Relaxed structures from a DFT study of one Hf atom on free-standing monolayer 1H-TaS2 with one S vacancy in the upper face

They can include metastable forms and reference structures, such as a clean host or a free molecule. Learned potentials proposed many of the starting structures, and made any amorphous part.

A slab (HfS31Ta16, net moment 2 μB), relaxed in rev-vdW-DF2:
48
Lattice="13.3021 0 0 -6.6511 11.52 0 0 0 17" pbc="T T F"
S 6.646 11.47 6.582
S -1.664 2.908 6.741
S 1.66 2.903 6.744
S 4.979 8.615 6.685
S 8.314 8.615 6.687
S -3.281 11.512 6.692
S 3.275 11.51 6.687
S 6.648 0.003 6.815
S 4.985 2.875 6.789
S 8.297 2.872 6.792
S 0.002 5.74 6.775
S 6.643 5.745 6.762
S 3.326 5.758 6.782
S 9.971 5.76 6.786
S -1.654 8.625 6.764
S 1.657 8.623 6.76
Ta 1.609 0.911 8.135
Ta 11.681 0.917 8.133
Ta 6.649 9.575 8.188
Ta 8.372 0.943 8.347
Ta 4.949 0.951 8.344
Ta 0.002 3.82 8.339
Ta 3.335 3.849 8.331
Ta 9.959 3.839 8.326
Ta -1.643 6.707 8.337
Ta 1.646 6.704 8.339
Ta 5.015 6.746 8.327
Ta 8.273 6.739 8.322
Ta -3.363 9.595 8.272
Ta 0.013 9.557 8.344
Ta 3.365 9.595 8.274
Ta 6.645 3.869 8.356
S 5.036 8.712 9.85
S 8.26 8.712 9.844
S -3.465 11.498 9.837
S 3.465 11.498 9.846
S 1.712 2.821 9.923
S 11.582 2.826 9.918
S 4.981 2.871 9.905
S 8.305 2.869 9.9
S -0.001 5.719 9.918
S 3.341 5.774 9.889
S 6.645 5.773 9.912
S 9.955 5.773 9.877
S -1.705 8.653 9.879
S 1.705 8.652 9.887
S -0.004 11.518 9.889
Hf -0.01 1.204 10.418

A slab (HfS31Ta16, net moment 2 μB), relaxed in rev-vdW-DF2:
48
Lattice="13.3021 0 0 -6.6511 11.52 0 0 0 17" pbc="T T F"
S 13.236 0.023 6.584
S 9.927 0.004 6.682
S 1.66 2.921 6.685
S 11.598 2.899 6.682
S 4.939 8.6 6.686
S 8.316 8.625 6.738
S -3.324 11.502 6.737
S 4.96 2.89 6.788
S 8.275 2.888 6.755
S -0.02 5.767 6.758
S 3.313 5.752 6.813
S 6.615 5.758 6.788
S 9.955 5.759 6.785
S -1.702 8.648 6.774
S 1.634 8.632 6.757
S -0.022 11.517 6.784
Ta 1.583 0.937 8.133
Ta 6.618 9.659 8.134
Ta 11.593 0.972 8.181
Ta 4.982 0.968 8.324
Ta 8.331 0.98 8.319
Ta -0.038 3.793 8.271
Ta 3.266 3.798 8.345
Ta 9.954 3.793 8.319
Ta -1.66 6.734 8.335
Ta 1.608 6.737 8.345
Ta 8.29 6.7 8.324
Ta 4.981 6.77 8.345
Ta -3.36 9.605 8.334
Ta -0.023 9.569 8.335
Ta 3.333 9.634 8.271
Ta 6.661 3.82 8.353
S 10.041 0.005 9.84
S 1.555 2.762 9.846
S 11.655 2.8 9.84
S 5.023 8.77 9.846
S 6.651 0.005 9.874
S 3.286 0.066 9.917
S 4.957 2.884 9.901
S 8.303 2.871 9.911
S -0.024 5.709 9.884
S 9.959 5.736 9.874
S 3.307 5.755 9.891
S 6.618 5.763 9.901
S 8.225 8.619 9.918
S -1.719 8.658 9.91
S 1.682 8.664 9.885
Hf -5.631 10.917 10.416

A slab (HfS31Ta16, net moment 2 μB), relaxed in rev-vdW-DF2:
48
Lattice="13.3021 0 0 -6.6511 11.52 0 0 0 17" pbc="T T F"
S 0.021 0.016 6.582
S 3.328 0 6.689
S 1.661 2.887 6.687
S 11.604 2.917 6.688
S 4.948 8.619 6.743
S 8.325 8.593 6.691
S 3.282 11.496 6.743
S 4.977 2.882 6.761
S 8.293 2.888 6.791
S 3.308 5.749 6.782
S 9.953 5.748 6.814
S -0.008 5.763 6.762
S 6.635 5.753 6.789
S -1.663 8.628 6.763
S 1.661 8.637 6.776
S -0.022 11.513 6.785
Ta 11.68 0.934 8.134
Ta 6.648 9.657 8.135
Ta 1.663 0.961 8.19
Ta 4.935 0.974 8.323
Ta 8.286 0.966 8.326
Ta 0.006 3.797 8.274
Ta 3.3 3.794 8.327
Ta 9.999 3.785 8.346
Ta -1.642 6.72 8.344
Ta 1.651 6.731 8.339
Ta 4.967 6.696 8.331
Ta 8.283 6.749 8.344
Ta -3.359 9.621 8.272
Ta 0.002 9.58 8.337
Ta 3.326 9.596 8.339
Ta 6.602 3.817 8.356
S -1.593 2.76 9.846
S 1.606 2.792 9.849
S -5.058 8.76 9.838
S -3.433 11.518 9.843
S 6.611 0.001 9.878
S 9.974 0.066 9.917
S 4.953 2.867 9.913
S 8.299 2.882 9.901
S -0.009 5.707 9.885
S 3.303 5.728 9.89
S 6.637 5.759 9.905
S 9.957 5.752 9.889
S 1.679 8.65 9.918
S 5.045 8.614 9.923
S -1.713 8.658 9.88
Hf 5.582 10.913 10.418

A slab (HfS31Ta16, net moment 2 μB), relaxed in rev-vdW-DF2:
48
Lattice="13.3021 0 0 -6.6511 11.52 0 0 0 17" pbc="T T F"
Hf -0.004 1.913 6.373
S 6.652 11.268 7.19
S 1.872 2.942 7.291
S 11.428 2.949 7.295
S 0.002 5.759 7.345
S -3.298 11.49 7.321
S 3.297 11.492 7.319
S 3.381 5.74 7.404
S 9.919 5.746 7.412
S -1.656 8.588 7.402
S 1.655 8.587 7.4
S 5.018 8.557 7.43
S 8.283 8.555 7.432
S -0.001 11.517 7.382
S 5.024 2.861 7.472
S 8.269 2.863 7.473
S 6.646 5.743 7.48
Ta 1.632 0.875 8.801
Ta 11.671 0.879 8.798
Ta 0.002 3.816 8.862
Ta 1.699 6.646 8.949
Ta -3.346 9.584 8.928
Ta 0.001 9.608 8.949
Ta 3.35 9.583 8.925
Ta 5.004 0.9 8.978
Ta 8.308 0.906 8.976
Ta 3.382 3.873 9.024
Ta 9.915 3.876 9.025
Ta -1.688 6.641 8.95
Ta 8.31 6.647 9.042
Ta 4.972 6.652 9.041
Ta 6.653 9.63 8.957
Ta 6.649 3.843 9.074
S 1.606 2.75 10.395
S 11.695 2.751 10.39
S 0.002 5.686 10.475
S -1.667 8.601 10.488
S 1.667 8.6 10.486
S 5.016 8.679 10.526
S 8.284 8.679 10.528
S -3.448 11.506 10.459
S 3.446 11.505 10.456
S 4.961 2.809 10.576
S 8.332 2.807 10.573
S -3.297 5.742 10.6
S 3.294 5.736 10.606
S 6.643 5.766 10.627
S -0.001 11.482 10.556

A slab (HfS31Ta16, net moment 2 μB), relaxed in rev-vdW-DF2:
48
Lattice="13.3021 0 0 -6.6511 11.52 0 0 0 17" pbc="T T F"
Hf 4.961 10.551 6.372
S 0.189 0.108 7.189
S 9.78 0.131 7.295
S 11.618 2.902 7.319
S 5.007 8.411 7.29
S 1.634 8.622 7.345
S 8.322 8.614 7.321
S 6.603 0.04 7.411
S 3.353 0.053 7.433
S 1.719 2.879 7.43
S 3.339 5.705 7.403
S 9.948 5.746 7.38
S 0.011 5.777 7.4
S -1.645 8.643 7.402
S 4.968 2.876 7.48
S 8.275 2.911 7.474
S 6.654 5.721 7.472
Ta 11.695 0.956 8.797
Ta 6.679 9.652 8.8
Ta -0.004 3.811 8.924
Ta -1.701 6.698 8.948
Ta 1.716 6.708 8.949
Ta -3.353 9.609 8.926
Ta 0.025 9.646 8.95
Ta 3.316 9.593 8.862
Ta 1.605 0.925 8.957
Ta 5.021 0.982 9.043
Ta 8.22 0.978 9.024
Ta 3.345 3.873 9.041
Ta 9.99 3.856 8.975
Ta 4.956 6.638 9.024
Ta 8.343 6.719 8.977
Ta 6.615 3.823 9.074
S 10.085 0 10.389
S 5.042 8.737 10.394
S 1.611 2.819 10.526
S 11.682 2.766 10.455
S 0.006 5.76 10.486
S -1.662 8.647 10.486
S 1.696 8.658 10.475
S 8.234 8.736 10.457
S -3.406 11.51 10.527
S 4.948 2.866 10.628
S 8.356 2.884 10.572
S -3.324 5.763 10.556
S 3.3 5.783 10.607
S 6.669 5.803 10.575
S -0.001 11.488 10.601

A slab (HfS31Ta16, net moment 2 μB), relaxed in rev-vdW-DF2:
48
Lattice="13.3021 0 0 -6.6511 11.52 0 0 0 17" pbc="T T F"
S -1.639 3.357 6.097
S 8.287 3.148 6.267
S 1.69 2.958 6.434
S -0.125 11.372 6.394
S 4.983 2.947 6.479
S -3.322 5.916 6.539
S -3.254 11.479 6.454
S 6.636 5.846 6.574
S 0.105 5.91 6.573
S -4.936 8.595 6.598
S -1.628 8.633 6.594
S 3.368 5.842 6.667
S 4.916 8.713 6.837
S 1.822 8.739 6.861
S -6.409 11.273 6.899
S 3.294 11.441 7.242
Hf 11.876 1.371 7.313
Ta 7.989 1.242 7.615
Ta 10.011 3.959 7.933
Ta 4.951 1.02 8.034
Ta 1.946 1.105 8.001
Ta 0.053 3.959 8.016
Ta 3.359 3.799 8.115
Ta 6.638 3.89 8.051
Ta -1.623 6.731 8.16
Ta 8.313 6.698 8.189
Ta -3.268 9.599 8.153
Ta -0.026 9.582 8.188
Ta 1.706 6.701 8.268
Ta 5.069 6.701 8.256
Ta 6.778 9.271 8.268
Ta 3.393 9.517 8.734
S 11.714 2.696 9.45
S 6.754 0.092 9.523
Ta 9.959 1.057 9.5
S 1.623 2.862 9.639
S 5.032 2.88 9.642
S 8.378 2.876 9.558
S 3.346 0.033 9.679
S -0.003 5.702 9.734
S 10.026 5.667 9.666
S 3.369 5.692 9.762
S 6.717 5.661 9.753
S -4.844 8.613 9.832
S -1.658 8.635 9.752
S 1.522 8.579 9.924
S 5.214 8.49 9.994
S 3.502 10.801 10.903

A slab (HfS31Ta16, net moment 2 μB), relaxed in rev-vdW-DF2:
48
Lattice="13.3021 0 0 -6.6511 11.52 0 0 0 17" pbc="T T F"
S -1.636 3.46 6.093
S 8.313 2.995 6.334
S -0.151 11.407 6.456
S 1.473 2.61 6.598
S 4.944 2.889 6.596
S -3.354 5.98 6.556
S 0.116 6.006 6.582
S 3.392 5.804 6.692
S 6.656 5.784 6.678
S -1.706 8.706 6.675
S -5.035 8.72 6.815
S -3.479 11.476 6.758
S 1.825 8.802 6.858
S 5.03 8.742 6.96
S 10.233 0.014 7.119
Hf 12.312 1.472 7.178
Ta 8.104 1.084 7.733
Ta 10.003 3.968 7.891
Ta 4.962 0.982 8.142
Ta 6.714 3.785 8.127
Ta 0.135 4.102 8.051
Ta 3.271 3.796 8.175
Ta -1.649 6.797 8.195
Ta -0.038 9.592 8.236
Ta 1.748 6.75 8.276
Ta 5.052 6.661 8.319
Ta 8.331 6.67 8.263
Ta -3.318 9.599 8.354
Ta 1.835 1.016 8.507
Ta 6.756 9.312 8.591
Ta 3.411 9.54 8.688
S 13.013 0.074 9.202
S -1.556 2.915 9.298
Ta 10.376 0.951 9.412
S 6.747 0.091 9.597
S 8.581 2.693 9.592
S 5.026 2.877 9.692
S -3.255 5.64 9.688
S 1.644 2.998 9.839
S 6.731 5.588 9.8
S 3.362 5.669 9.801
S 0.022 5.807 9.767
S -1.615 8.627 9.848
S 1.547 8.596 9.927
S -3.201 11.519 9.937
S -4.853 8.493 10.028
S 5.079 8.412 10.102
S 3.407 10.812 10.907

A slab (HfS31Ta16, net moment 2 μB), relaxed in rev-vdW-DF2:
48
Lattice="13.3021 0 0 -6.6511 11.52 0 0 0 17" pbc="T T F"
S 6.637 0.005 6.837
Hf 0.02 1.073 6.78
S 6.64 5.719 6.795
S 9.965 5.745 6.846
S -4.942 8.63 6.766
S 4.917 8.639 6.776
S 3.08 0.024 6.946
S 10.169 0.011 6.947
S 4.964 2.85 6.859
S 8.315 2.844 6.853
S -1.651 2.864 6.914
S 1.645 2.883 6.934
S -0.011 5.71 6.876
S 3.318 5.752 6.858
S -1.692 8.629 6.851
S 1.668 8.636 6.867
Ta 6.65 9.156 8.343
Ta 4.947 0.932 8.402
Ta 8.322 0.938 8.404
Ta 6.643 3.866 8.39
Ta 9.938 3.869 8.441
Ta -1.681 6.693 8.421
Ta 1.651 6.691 8.428
Ta 5.033 6.661 8.4
Ta 8.257 6.653 8.396
Ta -3.311 9.59 8.433
Ta -0.031 9.601 8.404
Ta 3.296 9.586 8.445
Ta -0.014 3.924 8.542
Ta 3.345 3.875 8.455
Ta 11.329 1.196 8.84
Ta 1.961 1.215 8.873
S 6.648 11.418 9.05
S 6.636 0.011 9.947
S 5.008 2.85 9.962
S 8.28 2.851 9.96
S 6.643 5.711 10.004
S -0.017 5.824 10.038
S 3.345 5.793 9.988
S 9.938 5.78 9.982
S -1.66 8.621 9.977
S 1.63 8.63 9.973
S 4.95 8.59 9.998
S 8.337 8.583 9.994
S -1.702 3.069 10.214
S 1.675 3.089 10.234
S -3.226 11.391 10.168
S 3.199 11.407 10.161

A slab (HfS31Ta16, net moment 2 μB), relaxed in rev-vdW-DF2:
48
Lattice="13.3021 0 0 -6.6511 11.52 0 0 0 17" pbc="T T F"
S -3.42 10.803 6.096
S 8.213 8.409 6.896
S 4.85 8.491 6.971
S -1.548 8.599 7.076
S 3.198 11.517 7.067
S -1.647 2.996 7.16
S 6.573 5.592 7.208
S 9.928 5.664 7.189
S -0.027 5.81 7.238
S 1.607 8.624 7.159
S 8.275 2.882 7.302
S 3.256 5.64 7.307
S 6.555 0.09 7.392
S 4.718 2.706 7.401
Ta 2.929 0.952 7.585
S 1.554 2.913 7.7
S 0.297 0.074 7.799
Ta -3.42 9.532 8.314
Ta 6.535 9.316 8.411
Ta 11.472 1.009 8.492
Ta 3.319 9.598 8.643
Ta -1.778 6.739 8.718
Ta 4.965 6.667 8.739
Ta 8.252 6.675 8.683
Ta 10.031 3.797 8.82
Ta 1.656 6.787 8.804
Ta 0.019 9.603 8.763
Ta 8.321 0.995 8.857
Ta 6.593 3.783 8.875
Ta -0.138 4.095 8.948
Ta 3.289 3.973 9.106
Ta 5.195 1.099 9.25
Hf 0.996 1.467 9.819
S 3.075 0.008 9.877
S -5.039 8.747 10.049
S -1.83 8.793 10.142
S 5.031 8.722 10.186
S 3.466 11.476 10.233
S 6.648 5.789 10.32
S 9.905 5.798 10.314
S 1.699 8.705 10.315
S -1.474 2.602 10.402
S 8.365 2.891 10.408
S -0.12 6.009 10.406
S 3.352 5.98 10.449
S 0.144 11.408 10.537
S 4.983 3.001 10.662
S 1.63 3.461 10.904

A slab (HfS31Ta16, net moment 2 μB), relaxed in rev-vdW-DF2:
48
Lattice="13.3021 0 0 -6.6511 11.52 0 0 0 17" pbc="T T F"
S -3.505 10.798 6.093
S 8.097 8.48 6.995
S -1.524 8.576 7.073
S 6.582 5.655 7.241
S 9.935 5.691 7.232
S 1.655 8.638 7.249
S 4.838 8.612 7.154
S 9.975 0.035 7.34
S -0.004 5.703 7.267
S 3.269 5.669 7.324
S -1.628 2.869 7.369
S 4.91 2.866 7.43
S 8.276 2.879 7.357
S 6.565 0.085 7.478
Ta 3.321 1.049 7.503
S 1.578 2.702 7.559
Ta -3.394 9.524 8.262
Ta -1.713 6.704 8.734
Ta 8.229 6.697 8.736
Ta 6.524 9.259 8.708
Ta 1.618 6.722 8.841
Ta 4.986 6.693 8.802
Ta 0.018 9.572 8.817
Ta 3.261 9.595 8.845
Ta 9.939 3.813 8.889
Ta 6.659 3.879 8.942
Ta 8.349 1.029 8.97
Ta 11.356 1.132 9.029
Ta -0.059 3.969 8.992
Ta 3.285 3.965 9.061
Ta 5.303 1.232 9.366
Hf 1.425 1.382 9.695
S -3.308 11.437 9.768
S -4.922 8.709 10.149
S -1.829 8.74 10.144
S 6.409 11.268 10.059
S -3.375 5.85 10.336
S 6.66 5.842 10.415
S -0.112 5.921 10.433
S 1.63 8.633 10.406
S 4.942 8.593 10.392
S 8.314 2.951 10.521
S 3.321 5.919 10.459
S 3.254 11.469 10.549
S -1.703 2.978 10.586
S 0.125 11.377 10.601
S 5.008 3.138 10.718
S 1.636 3.37 10.907

A slab (HfS31Ta16, net moment 2 μB), relaxed in rev-vdW-DF2:
48
Lattice="13.3021 0 0 -6.6511 11.52 0 0 0 17" pbc="T T F"
S 8.248 8.355 6.602
S -1.654 8.663 6.701
S 4.947 8.651 6.749
S 9.925 0.038 6.824
S 0.017 5.693 6.799
S 6.618 5.682 6.838
S 10.005 5.663 6.806
S 1.641 8.642 6.783
S -1.559 2.792 6.886
S 8.286 2.889 6.888
S 3.329 5.699 6.891
S 6.285 0.114 7.04
S 1.825 2.756 7.034
S -5.134 11.127 6.989
S 4.988 2.907 7.098
Ta 3.601 0.921 7.226
Ta -3.433 9.458 8.106
Ta 6.626 9.515 8.249
Ta -1.655 6.7 8.306
Ta 8.309 6.691 8.331
Ta 3.279 9.631 8.348
Ta 9.98 3.759 8.409
Ta 1.631 6.723 8.369
Ta 5.019 6.724 8.377
Ta -0.005 9.575 8.367
Ta 8.308 1.009 8.464
Ta 11.418 1.01 8.514
Ta 0.048 3.885 8.469
Ta 6.712 3.897 8.538
Ta 3.305 3.955 8.638
Hf 1.398 1.138 9.086
Ta 5.42 1.347 9.156
S -3.188 11.484 9.556
S 8.3 8.646 9.826
S -1.766 8.681 9.813
S -3.298 5.77 9.9
S -0.06 5.835 9.949
S 1.655 8.628 9.919
S 4.982 8.672 9.875
S -1.616 2.909 10.04
S 3.327 5.948 10.012
S 6.685 5.881 9.99
S 6.35 11.314 10.047
S 3.233 11.501 10.039
S 8.378 2.91 10.06
S 0.169 11.313 10.2
S 1.665 3.185 10.333
S 5.011 3.264 10.398

A slab (HfS31Ta16, net moment 2 μB), relaxed in rev-vdW-DF2:
48
Lattice="13.3021 0 0 -6.6511 11.52 0 0 0 17" pbc="T T F"
S 2.029 2.702 6.084
S 11.211 2.793 6.261
S 3.445 5.692 6.426
S -3.112 11.284 6.397
S 5.131 2.824 6.502
S 5.011 8.593 6.51
S 1.627 8.768 6.461
S 3.24 11.47 6.478
S 8.207 2.886 6.611
S 6.673 5.759 6.636
S 8.367 8.519 6.569
S 0.035 11.484 6.585
S -3.272 5.764 6.828
S -1.604 8.44 6.795
S 13.24 0.097 7.204
Hf 0.02 3.283 7.293
S -0.059 5.705 7.256
Ta 2.084 0.893 7.832
Ta 3.415 3.705 7.948
Ta 1.964 6.879 7.877
Ta 5.03 0.935 8.105
Ta 11.224 1.041 8.078
Ta 6.679 9.377 8.061
Ta 3.374 9.57 8.094
Ta 8.294 0.981 8.158
Ta 9.851 3.746 8.202
Ta 6.583 3.877 8.186
Ta 4.955 6.71 8.152
Ta -3.342 9.509 8.18
Ta 0.006 9.62 8.192
Ta 8.261 6.715 8.271
Ta -1.794 6.726 8.667
S 1.592 2.732 9.378
S -1.426 3.045 9.437
Ta 0.713 5.008 9.557
S 1.697 8.598 9.642
S 6.647 0.013 9.732
S 4.914 2.838 9.674
S 3.128 5.599 9.694
S 4.999 8.664 9.687
S -3.347 11.491 9.655
S 8.226 2.846 9.772
S 6.543 5.752 9.781
S 8.264 8.691 9.772
S 3.325 11.484 9.767
S 9.751 5.628 9.919
S -1.662 8.822 9.882
S -0.697 6.141 10.916

A slab (HfS31Ta16, net moment 2 μB), relaxed in rev-vdW-DF2:
48
Lattice="13.3021 0 0 -6.6511 11.52 0 0 0 17" pbc="T T F"
S 10.756 2.612 6.196
S 2.929 11.269 6.814
Hf -0.386 2.941 7.04
S -3.306 5.834 7.021
S 0.105 0.387 7.108
S 7.976 2.84 7.068
S 5.02 8.62 7.116
S -5.016 8.701 7.111
S 6.606 5.793 7.209
S 1.586 8.489 7.196
S -1.683 8.62 7.184
S -0.17 11.482 7.199
S 3.339 0.075 7.277
S 3.367 5.723 7.335
S 4.953 2.908 7.386
S 0.03 5.481 7.442
S 1.957 2.939 7.612
Ta 11.205 0.732 8.113
Ta 9.796 3.808 8.325
Ta 8.205 0.931 8.631
Ta 3.32 9.542 8.641
Ta 6.637 9.761 8.587
Ta -1.682 6.744 8.741
Ta 8.313 6.718 8.676
Ta -3.383 9.605 8.73
Ta 6.664 3.911 8.842
Ta 5.006 6.765 8.816
Ta -0.005 9.566 8.771
Ta 5.004 0.961 8.9
Ta 1.756 6.729 8.889
Ta 1.834 0.875 8.961
Ta 3.514 3.962 9.102
S -1.458 2.79 9.338
Ta 0.567 4.098 9.546
S 10.057 0.046 10.076
S 10.006 5.604 10.134
S 8.453 2.854 10.167
S 8.216 8.701 10.209
S 5.079 8.839 10.229
S 6.741 5.869 10.348
S -1.723 8.625 10.302
S 1.712 8.712 10.339
S 0.064 11.487 10.347
S 5.174 2.863 10.529
S 3.426 5.932 10.55
S -3.271 11.405 10.466
S -0.062 6.035 10.629
S 1.893 2.647 10.804

A slab (HfS31Ta16, net moment 2 μB), relaxed in rev-vdW-DF2:
48
Lattice="13.3021 0 0 -6.6511 11.52 0 0 0 17" pbc="T T F"
Hf -4.992 10.553 6.374
S 13.086 0.115 7.192
S 3.491 0.136 7.295
S 1.655 2.907 7.32
S 8.27 8.415 7.295
S -1.66 8.628 7.349
S 4.952 8.618 7.32
S 6.666 0.046 7.407
S 9.92 0.059 7.434
S 11.551 2.884 7.434
S 9.935 5.709 7.407
S -0.04 5.78 7.403
S 3.324 5.751 7.378
S 1.617 8.65 7.403
S 4.994 2.912 7.468
S 8.299 2.879 7.483
S 6.617 5.724 7.468
Ta 1.578 0.962 8.801
Ta 6.598 9.657 8.801
Ta -0.021 3.812 8.926
Ta 1.678 6.701 8.948
Ta -3.343 9.6 8.865
Ta 3.331 9.617 8.926
Ta 11.672 0.931 8.959
Ta 5.05 0.984 9.023
Ta 8.246 0.979 9.044
Ta 3.287 3.866 8.974
Ta 9.918 3.874 9.044
Ta 8.315 6.64 9.023
Ta -1.74 6.716 8.952
Ta 4.938 6.725 8.974
Ta -0.044 9.654 8.953
Ta 6.651 3.83 9.074
S 3.188 0.005 10.396
S 8.232 8.742 10.396
S 1.595 2.775 10.458
S 11.658 2.824 10.527
S -0.034 5.763 10.487
S -1.723 8.664 10.478
S 1.634 8.652 10.486
S 5.037 8.736 10.458
S 3.374 11.516 10.527
S 4.914 2.885 10.577
S 8.316 2.869 10.626
S -3.331 5.789 10.607
S 3.295 5.767 10.557
S 6.601 5.807 10.577
S -0.037 11.495 10.607

A slab (HfS31Ta16, net moment 2 μB), relaxed in rev-vdW-DF2:
48
Lattice="13.3021 0 0 -6.6511 11.52 0 0 0 17" pbc="T T F"
S 8.294 3.269 6.599
S -1.665 3.188 6.66
S -0.166 11.316 6.791
S 4.93 2.917 6.925
S -3.226 11.494 6.949
S 1.618 2.916 6.951
S 0.053 5.842 7.043
S -3.321 5.949 6.982
S 6.626 5.889 7.001
S -6.351 11.322 6.979
S 3.299 5.776 7.09
S -1.644 8.634 7.067
S -4.984 8.677 7.115
S 1.77 8.681 7.179
S 5.003 8.653 7.159
S 3.186 11.481 7.436
Ta 7.884 1.349 7.839
Hf 11.891 1.151 7.917
Ta 9.993 3.96 8.36
Ta 1.905 1.014 8.477
Ta 4.996 1.018 8.521
Ta -0.043 3.898 8.52
Ta 6.59 3.91 8.45
Ta 3.328 3.76 8.579
Ta -1.637 6.738 8.627
Ta 8.295 6.739 8.619
Ta -3.274 9.613 8.641
Ta 0.01 9.572 8.624
Ta 1.661 6.702 8.684
Ta 4.998 6.7 8.655
Ta 6.669 9.505 8.748
Ta 3.436 9.453 8.89
Ta 9.695 0.926 9.764
S 8.31 2.911 9.899
S 7.023 0.113 9.951
S 11.483 2.759 9.964
S 5.114 11.115 10.016
S 1.559 2.795 10.104
S 5.022 2.891 10.099
S 6.69 5.687 10.15
S 9.977 5.701 10.105
S 3.386 0.034 10.164
S -0.02 5.698 10.191
S 3.301 5.667 10.181
S -4.946 8.66 10.249
S -1.63 8.655 10.216
S 1.659 8.658 10.294
S 5.06 8.349 10.401

A slab (HfS31Ta16, net moment 2 μB), relaxed in rev-vdW-DF2:
48
Lattice="13.3021 0 0 -6.6511 11.52 0 0 0 17" pbc="T T F"
S -1.676 3.107 6.768
S 1.7 3.072 6.793
S -3.212 11.413 6.844
S 3.214 11.409 6.833
S 8.284 2.858 7.028
S 6.648 5.722 6.999
S -3.348 5.806 7.003
S 0.012 5.835 6.966
S 3.36 5.79 7.033
S -4.951 8.597 6.999
S -1.633 8.638 7.018
S 1.658 8.636 7.037
S 4.963 8.597 7.009
S 6.66 0.022 7.054
S 5.012 2.867 7.053
S 6.644 11.431 7.955
Ta 11.333 1.233 8.127
Ta 1.964 1.2 8.172
Ta 0.01 3.934 8.463
Ta 9.931 3.893 8.536
Ta 4.976 0.946 8.601
Ta 8.347 0.95 8.595
Ta 3.34 3.873 8.574
Ta 6.661 3.877 8.612
Ta -1.662 6.709 8.571
Ta 1.672 6.699 8.586
Ta 5.048 6.671 8.611
Ta 8.273 6.665 8.597
Ta -3.29 9.598 8.559
Ta -0.003 9.611 8.598
Ta 3.319 9.601 8.566
Ta 6.671 9.167 8.654
S 3.137 0.017 10.06
S 10.221 0.04 10.053
S -1.664 2.912 10.065
S 1.635 2.862 10.097
S 8.335 2.859 10.143
S -0.001 5.722 10.127
S -3.322 5.761 10.143
S -1.67 8.64 10.145
S 1.692 8.65 10.142
S 6.667 0.016 10.165
Hf -0.063 1.087 10.224
S 4.985 2.858 10.15
S 6.661 5.73 10.207
S 3.336 5.759 10.159
S -4.92 8.64 10.229
S 4.944 8.653 10.232

A slab (HfS31Ta16, net moment 2 μB), relaxed in rev-vdW-DF2:
48
Lattice="13.3021 0 0 -6.6511 11.52 0 0 0 17" pbc="T T F"
S 11.019 2.759 6.288
S 2.203 2.74 6.632
S 2.982 11.269 6.681
S 8.102 2.898 6.946
S -3.305 5.783 7.032
S 4.949 8.562 6.954
S 8.287 8.634 6.976
S 5.05 2.928 7.094
S 3.281 5.742 7.118
S 6.627 5.796 7.088
S 1.543 8.485 7.089
S -1.678 8.566 7.122
S -3.278 11.476 7.096
S -0.114 11.462 7.063
Hf -0.098 3.021 7.274
S 0.016 5.477 7.586
S 0.024 0.292 7.841
Ta 11.052 0.945 8.043
Ta 9.878 3.746 8.388
Ta 8.215 1.018 8.508
Ta 3.291 9.503 8.514
Ta 6.594 9.471 8.456
Ta 8.33 6.731 8.613
Ta -3.378 9.567 8.622
Ta 5.007 1.036 8.66
Ta 2.069 1.292 8.67
Ta 3.379 3.82 8.699
Ta 6.657 3.888 8.651
Ta 4.919 6.726 8.651
Ta -0.012 9.57 8.664
Ta 1.768 6.723 8.805
Ta -1.773 6.768 8.784
S -1.429 2.818 9.541
Ta 0.552 4.202 9.787
S 10.01 0.017 9.961
S 8.369 2.865 10.115
S 5.002 8.739 10.121
S 8.209 8.708 10.136
S 6.672 0.01 10.175
S 9.924 5.619 10.172
S 6.661 5.817 10.194
S -1.734 8.723 10.248
S 1.71 8.728 10.236
S -3.304 11.445 10.213
S 5.091 2.92 10.251
S 3.386 5.757 10.359
S -0.129 6.223 10.65
S 2.05 2.678 10.712

A slab (HfS31Ta16, net moment 2 μB), relaxed in rev-vdW-DF2:
48
Lattice="13.3021 0 0 -6.6511 11.52 0 0 0 17" pbc="T T F"
S 10.788 2.444 6.085
S 2.953 11.127 6.877
S 7.971 2.817 7.046
S -3.037 5.712 7.085
Hf -0.886 3.811 7.154
S 5.012 8.543 7.191
S -4.899 8.57 7.192
S 6.646 5.758 7.26
S -0.168 11.461 7.303
S 3.276 0.027 7.38
S 4.881 2.905 7.353
S 3.35 5.734 7.438
S 1.613 8.529 7.398
S -1.632 8.621 7.356
S 1.506 2.977 7.575
S 0.192 5.899 7.644
Ta 11.109 0.965 7.998
S 0.025 0.104 8.091
Ta 9.724 3.714 8.428
Ta 8.23 0.957 8.668
Ta 8.417 6.622 8.749
Ta 6.707 9.342 8.714
Ta 6.66 3.843 8.825
Ta 3.382 9.523 8.763
Ta 4.95 1.023 8.936
Ta 5.037 6.721 8.895
Ta -3.333 9.558 8.877
Ta -0.005 9.593 8.937
Ta 3.373 3.854 9.047
Ta -1.68 6.785 8.988
Ta 1.971 1.064 9.117
Ta 1.877 6.796 9.135
S -1.488 2.858 9.411
Ta 0.52 4.183 9.628
S 10.14 0.094 10.05
S 8.39 2.808 10.264
S 10.006 5.516 10.272
S 6.719 0.049 10.401
S 6.779 5.763 10.374
S 8.33 8.528 10.357
S 5.095 8.741 10.39
S 5.109 2.898 10.511
S -1.686 8.674 10.505
S 1.771 8.817 10.516
S 3.537 5.792 10.626
S -3.256 11.382 10.589
S -0.006 6.077 10.841
S 1.891 2.751 10.915
